Relaxed structures: P-3m1 PtTe2(0001) on Pm-3m ThTe(110)

6 cells of PtTe2(0001) on 4 of ThTe(110), with [11-20] along [001]; the film is strained by +3.7% and −4.7% in the plane and +1.5% along its normal. The learned potential PET-MAD placed the film on the substrate, for up to three pairs of terminations. DFT then relaxed up to 6 Å on each side of the interface, with the rest of the substrate held and the rest of the film rigid, and the same atoms of each slab alone.

The interface (18 Pt, 56 Te and 20 Th atoms), relaxed in r2SCAN+rVV10:
94
Lattice="3.852 0 0 0 21.7901 0 0 0 40.96" pbc="T T F"
Te 1.916 2.73 6.757
Te 1.916 8.178 6.757
Te 1.916 13.625 6.757
Te 1.916 19.073 6.757
Th 3.838 0.008 7.095
Th 3.838 5.456 7.095
Th 3.838 10.903 7.095
Th 3.838 16.351 7.095
Te 1.92 0.001 9.63
Th 3.847 2.727 9.573
Te 1.92 5.449 9.63
Th 3.847 8.175 9.573
Te 1.92 10.896 9.63
Th 3.847 13.622 9.573
Te 1.92 16.344 9.63
Th 3.847 19.07 9.573
Th 0 0 12.309
Te 1.926 2.724 12.309
Th 0 5.448 12.309
Te 1.926 8.171 12.309
Th 0 10.895 12.309
Te 1.926 13.619 12.309
Th 0 16.343 12.309
Te 1.926 19.066 12.309
Te 1.972 0.014 15.049
Te 2.05 5.447 15.001
Th 0.181 8.172 15.033
Te 1.882 10.909 15.049
Te 1.808 16.344 15.005
Th 3.683 19.073 15.034
Th 0.142 2.718 15.069
Th 3.715 13.613 15.075
Te 2.369 8.086 17.647
Te 1.51 18.998 17.643
Te 2.217 2.857 17.652
Te 1.648 13.764 17.653
Th 0.365 5.457 17.84
Th 3.51 16.364 17.844
Th 0.886 10.763 18.425
Th 3.05 21.656 18.408
Te 1.01 1.279 20.573
Te 2.759 5.165 20.625
Te 2.914 12.186 20.569
Te 1.164 16.068 20.613
Te 0.854 8.625 20.785
Te 3.068 19.517 20.776
Pt 0.914 3.765 22.035
Pt 3.007 14.66 22.028
Pt 2.992 0.056 22.157
Pt 2.798 7.402 22.191
Pt 0.932 10.956 22.156
Pt 1.125 18.297 22.185
Te 2.89 2.502 23.388
Te 1.032 13.4 23.386
Te 0.879 6.101 23.529
Te 3.044 16.994 23.521
Te 2.844 9.75 23.563
Te 1.08 20.641 23.561
Te 1.001 1.128 26.038
Te 2.927 4.76 26.038
Te 1.001 8.391 26.038
Te 2.927 12.023 26.038
Te 1.001 15.655 26.038
Te 2.927 19.286 26.038
Pt 1 3.506 27.418
Pt 2.926 7.138 27.418
Pt 1 10.769 27.418
Pt 2.926 14.401 27.418
Pt 1 18.033 27.418
Pt 2.926 21.664 27.418
Te 2.928 2.251 28.8
Te 1.002 5.883 28.8
Te 2.928 9.515 28.8
Te 1.002 13.146 28.8
Te 2.928 16.778 28.8
Te 1.002 20.41 28.8
Te 1.002 0.824 31.471
Te 2.928 4.456 31.471
Te 1.002 8.088 31.471
Te 2.928 11.719 31.471
Te 1.002 15.351 31.471
Te 2.928 18.983 31.471
Pt 1.001 3.183 32.849
Pt 2.927 6.815 32.849
Pt 1.001 10.447 32.849
Pt 2.927 14.078 32.849
Pt 1.001 17.71 32.849
Pt 2.927 21.342 32.849
Te 2.929 1.911 34.247
Te 1.003 5.542 34.247
Te 2.929 9.174 34.247
Te 1.003 12.806 34.247
Te 2.929 16.437 34.247
Te 1.003 20.069 34.247

The strained slab of P-3m1 PtTe2(0001) alone (18 Pt and 36 Te atoms), relaxed in r2SCAN+rVV10:
54
Lattice="3.852 0 0 0 21.7901 0 0 0 26.88" pbc="T T F"
Te 1.021 1.42 6.627
Te 2.947 5.051 6.628
Te 1.021 8.683 6.627
Te 2.947 12.315 6.627
Te 1.02 15.946 6.627
Te 2.947 19.578 6.627
Pt 2.947 0.161 8.022
Pt 1.021 3.791 8.022
Pt 2.947 7.424 8.022
Pt 1.021 11.055 8.021
Pt 2.946 14.687 8.021
Pt 1.02 18.318 8.021
Te 2.947 2.538 9.379
Te 1.022 6.169 9.378
Te 2.947 9.801 9.378
Te 1.02 13.433 9.377
Te 2.947 17.064 9.378
Te 1.021 20.696 9.377
Te 1.021 1.084 12.061
Te 2.947 4.715 12.061
Te 1.021 8.347 12.061
Te 2.947 11.979 12.061
Te 1.021 15.61 12.061
Te 2.947 19.242 12.061
Pt 1.02 3.462 13.442
Pt 2.946 7.093 13.442
Pt 1.02 10.725 13.442
Pt 2.946 14.357 13.442
Pt 1.02 17.988 13.442
Pt 2.946 21.62 13.442
Te 2.947 2.207 14.824
Te 1.022 5.839 14.824
Te 2.947 9.47 14.824
Te 1.022 13.102 14.824
Te 2.947 16.734 14.824
Te 1.022 20.365 14.824
Te 1.022 0.78 17.494
Te 2.948 4.412 17.494
Te 1.022 8.043 17.494
Te 2.948 11.675 17.494
Te 1.022 15.307 17.494
Te 2.948 18.938 17.494
Pt 1.021 3.139 18.872
Pt 2.947 6.771 18.872
Pt 1.021 10.402 18.872
Pt 2.947 14.034 18.872
Pt 1.021 17.666 18.872
Pt 2.947 21.297 18.872
Te 2.949 1.866 20.27
Te 1.023 5.498 20.27
Te 2.949 9.13 20.27
Te 1.023 12.761 20.27
Te 2.949 16.393 20.27
Te 1.023 20.025 20.27
